Relaxed structures: BaInSnH

In BaInSnH, a fraction x of the Ba atoms was replaced by Sr. Every composition used one cell of 12 atoms with 3 of these sites, and the atoms and the lattice relaxed.

BaInSnH (P3m1), relaxed in LDA (VASP):
{"group": "P3m1", "cell": {"a": 4.695, "c": 5.152}, "sites": [["Ba", "1a", 0, 0, 0.9965], ["H", "1c", "2/3", "1/3", 0.936], ["In", "1c", "2/3", "1/3", 0.5632], ["Sn", "1b", "1/3", "2/3", 0.4248]]}

BaInSnH (P3m1), relaxed in mBEEF (VASP):
{"group": "P3m1", "cell": {"a": 4.768, "c": 5.526}, "sites": [["Ba", "1a", 0, 0, 0.0028], ["H", "1c", "2/3", "1/3", 0.916], ["In", "1c", "2/3", "1/3", 0.5665], ["Sn", "1b", "1/3", "2/3", 0.4352]]}

BaInSnH (P3m1), relaxed in PBE0+SOC (our DFT code):
{"group": "P3m1", "cell": {"a": 4.763, "c": 5.424}, "sites": [["Ba", "1a", 0, 0, 0.0003], ["H", "1c", "2/3", "1/3", 0.9213], ["In", "1c", "2/3", "1/3", 0.5657], ["Sn", "1b", "1/3", "2/3", 0.4332]]}

Ba2SrIn3Sn3H3 (R3), relaxed in LDA (VASP):
{"group": "R3", "cell": {"a": 8.07, "c": 15.33}, "sites": [["Ba", "3a", 0, 0, 0.3306], ["Ba", "3a", 0, 0, 0.6663], ["H", "9b", 0.012, 0.6692, 0.6469], ["In", "9b", 0.0075, 0.6699, 0.5219], ["Sn", "9b", 0.0033, 0.3291, 0.1397], ["Sr", "3a", 0, 0, 0.9982]]}

Ba2SrIn3Sn3H3 (R3), relaxed in mBEEF (VASP):
{"group": "R3", "cell": {"a": 8.196, "c": 16.418}, "sites": [["Ba", "3a", 0, 0, 0.333], ["Ba", "3a", 0, 0, 0.6692], ["H", "9b", 0.0138, 0.6702, 0.6401], ["In", "9b", 0.0065, 0.6709, 0.5225], ["Sn", "9b", 0.0021, 0.3285, 0.1434], ["Sr", "3a", 0, 0, 0.0003]]}

Ba2SrIn3Sn3H3 (R3), relaxed in PBE0+SOC (our DFT code):
{"group": "R3", "cell": {"a": 8.191, "c": 16.11}, "sites": [["Ba", "3a", 0, 0, 0.332], ["Ba", "3a", 0, 0, 0.6676], ["H", "9b", 0.0126, 0.6697, 0.6419], ["In", "9b", 0.0069, 0.6695, 0.5224], ["Sn", "9b", 0.0031, 0.3296, 0.1426], ["Sr", "3a", 0, 0, 0.0002]]}

BaSr2In3Sn3H3 (R3), relaxed in LDA (VASP):
{"group": "R3", "cell": {"a": 8.01, "c": 15.183}, "sites": [["Ba", "3a", 0, 0, 0.6647], ["H", "9b", 0.0034, 0.6583, 0.6486], ["In", "9b", 0.0035, 0.6626, 0.5226], ["Sn", "9b", 0.0076, 0.3366, 0.1378], ["Sr", "3a", 0, 0, 0.3295], ["Sr", "3a", 0, 0, 0.9991]]}

BaSr2In3Sn3H3 (R3), relaxed in PBE0+SOC (our DFT code):
{"group": "R3", "cell": {"a": 8.134, "c": 15.932}, "sites": [["Ba", "3a", 0, 0, 0.6661], ["H", "9b", 0.0041, 0.6586, 0.6434], ["In", "9b", 0.0031, 0.6628, 0.5229], ["Sn", "9b", 0.007, 0.3365, 0.1409], ["Sr", "3a", 0, 0, 0.0011], ["Sr", "3a", 0, 0, 0.3317]]}

SrInSnH (P3m1), relaxed in LDA (VASP):
{"group": "P3m1", "cell": {"a": 4.59, "c": 5.009}, "sites": [["H", "1c", "2/3", "1/3", 0.951], ["In", "1c", "2/3", "1/3", 0.5702], ["Sn", "1b", "1/3", "2/3", 0.4077], ["Sr", "1a", 0, 0, 0.9915]]}

SrInSnH (P3m1), relaxed in mBEEF (VASP):
{"group": "P3m1", "cell": {"a": 4.665, "c": 5.339}, "sites": [["H", "1c", "2/3", "1/3", 0.9303], ["In", "1c", "2/3", "1/3", 0.5706], ["Sn", "1b", "1/3", "2/3", 0.4207], ["Sr", "1a", 0, 0, 0.9989]]}

SrInSnH (P3m1), relaxed in PBE0+SOC (our DFT code):
{"group": "P3m1", "cell": {"a": 4.664, "c": 5.246}, "sites": [["H", "1c", "2/3", "1/3", 0.9352], ["In", "1c", "2/3", "1/3", 0.5701], ["Sn", "1b", "1/3", "2/3", 0.4177], ["Sr", "1a", 0, 0, 0.9975]]}
